Relaxed surfaces of Sc4PdZn3 (Im-3m)

Miller indices refer to the conventional cell with roughly a = 6.6 Å. A slab's termination, or an adsorbate's site, needn't be the most stable one. Unless it was free, the lattice is the bulk crystal's, which may come from another functional.

A (110) slab (3 Pd, 12 Sc and 9 Zn atoms), relaxed in r2SCAN with the first 8 atoms held:
24
Lattice="5.7493 0 0 -1.9164 5.4205 0 0 0 26.6356" pbc="T T F"
Pd 0 0 12.144
Sc 2.875 0 12.144
Sc -0.958 2.71 12.144
Zn 1.916 2.71 12.144
Sc 0.958 1.355 14.491
Zn 3.833 1.355 14.491
Zn 0 4.065 14.491
Sc 2.875 4.065 14.491
Sc 2.875 0 7.39
Sc -0.958 2.71 7.39
Zn 0 0 7.504
Pd 1.916 2.71 7.77
Zn 3.822 1.362 9.704
Zn 0.01 4.058 9.704
Sc 0.955 1.35 9.819
Sc 2.878 4.07 9.819
Sc 2.875 0 16.828
Sc -0.958 2.71 16.828
Zn 0 0 16.859
Pd 1.916 2.71 16.992
Zn 3.831 1.356 19.118
Zn 0.002 4.064 19.118
Sc 0.955 1.35 19.198
Sc 2.878 4.07 19.198

A (100) slab (4 Pd, 16 Sc and 12 Zn atoms), relaxed in r2SCAN with the first 16 atoms held:
32
Lattice="6.6387 0 0 0 6.6387 0 0 0 26.5177" pbc="T T F"
Zn 0 0 10.769
Zn 3.319 0 10.769
Zn 0 3.319 10.769
Pd 3.319 3.319 10.769
Sc 1.66 1.66 12.429
Sc 4.979 1.66 12.429
Sc 1.66 4.979 12.429
Sc 4.979 4.979 12.429
Pd 0 0 14.089
Zn 3.319 0 14.089
Zn 0 3.319 14.089
Zn 3.319 3.319 14.089
Sc 1.66 1.66 15.748
Sc 4.979 1.66 15.748
Sc 1.66 4.979 15.748
Sc 4.979 4.979 15.748
Zn 3.319 0 7.428
Zn 0 3.319 7.428
Zn 3.319 3.319 7.394
Pd 0 0 7.758
Sc 1.674 1.674 9.076
Sc 4.965 1.674 9.076
Sc 1.674 4.965 9.076
Sc 4.965 4.965 9.076
Zn 0 0 17.44
Zn 3.319 0 17.458
Zn 0 3.319 17.458
Pd 3.319 3.319 17.568
Sc 1.658 1.658 18.984
Sc 4.98 1.658 18.984
Sc 1.658 4.98 18.984
Sc 4.98 4.98 18.984

A (211) slab (4 Pd, 16 Sc and 12 Zn atoms), relaxed in r2SCAN with the first 16 atoms held:
32
Lattice="5.7493 0 0 0 9.3885 0 0 0 24.3858" pbc="T T F"
Sc 0.958 2.347 10.16
Zn 3.833 2.347 10.16
Sc 0.958 7.041 10.16
Zn 3.833 7.041 10.16
Pd 1.916 0 11.515
Sc 4.791 0 11.515
Zn 1.916 4.694 11.515
Sc 4.791 4.694 11.515
Zn 0 2.347 12.87
Sc 2.875 2.347 12.87
Zn 0 7.041 12.87
Sc 2.875 7.041 12.87
Sc 0.958 0 14.226
Zn 3.833 0 14.226
Sc 0.958 4.694 14.226
Pd 3.833 4.694 14.226
Sc 4.873 2.472 7.535
Sc 4.873 6.916 7.535
Zn 1.968 2.245 7.584
Zn 1.968 7.143 7.584
Zn 0.174 0 8.553
Sc 2.777 4.694 8.741
Sc 3.004 0 8.83
Pd 5.641 4.694 8.942
Sc 4.744 2.349 15.601
Sc 4.744 7.039 15.601
Zn 1.842 2.356 15.713
Zn 1.842 7.032 15.713
Pd 5.678 0 16.559
Zn 0.007 4.694 16.789
Sc 2.832 0 16.904
Sc 2.846 4.694 16.851

A (321) slab (6 Pd, 24 Sc and 18 Zn atoms), relaxed in r2SCAN with the first 16 atoms held:
48
Lattice="5.7493 0 0 -1.9164 14.3412 0 0 0 24.6584" pbc="T T F"
Sc 0.958 3.585 10.999
Zn 3.833 3.585 10.999
Zn 0 10.756 10.999
Sc 2.875 10.756 10.999
Zn 1.916 1.024 11.886
Sc 4.791 1.024 11.886
Sc 0.958 8.195 11.886
Pd 3.833 8.195 11.886
Zn 1.916 5.634 12.773
Sc 4.791 5.634 12.773
Sc 0.958 12.805 12.773
Zn 3.833 12.805 12.773
Pd 0 3.073 13.66
Sc 2.875 3.073 13.66
Sc -0.958 10.244 13.66
Zn 1.916 10.244 13.66
Sc 1.001 6.631 7.507
Sc 2.906 13.868 7.52
Zn 3.872 6.543 7.637
Zn 0.009 13.704 7.619
Sc 4.86 4.009 8.297
Sc 1.041 11.218 8.329
Zn 3.903 11.369 8.415
Pd 1.966 4.279 8.618
Zn 1.952 8.666 9.13
Zn -0.006 1.498 9.185
Sc 2.84 1.575 9.159
Sc -0.963 8.703 9.235
Pd 1.958 13.296 10.006
Zn 0.008 6.105 10.069
Sc 2.89 6.157 10.166
Sc -0.922 13.33 10.164
Sc 0.909 0.511 14.486
Sc 2.843 7.694 14.492
Zn 3.794 0.472 14.593
Zn -0.026 7.679 14.614
Pd 0.115 12.355 15.247
Zn 3.908 5.16 15.419
Sc 1.037 5.112 15.491
Sc 2.998 12.254 15.504
Zn 1.811 2.397 16.28
Sc 4.675 2.638 16.304
Zn 3.712 9.573 16.316
Sc 0.824 9.866 16.331
Pd 1.816 7.412 16.82
Zn 5.625 0.179 17.059
Sc 0.825 14.169 17.111
Sc 4.742 7.094 17.171
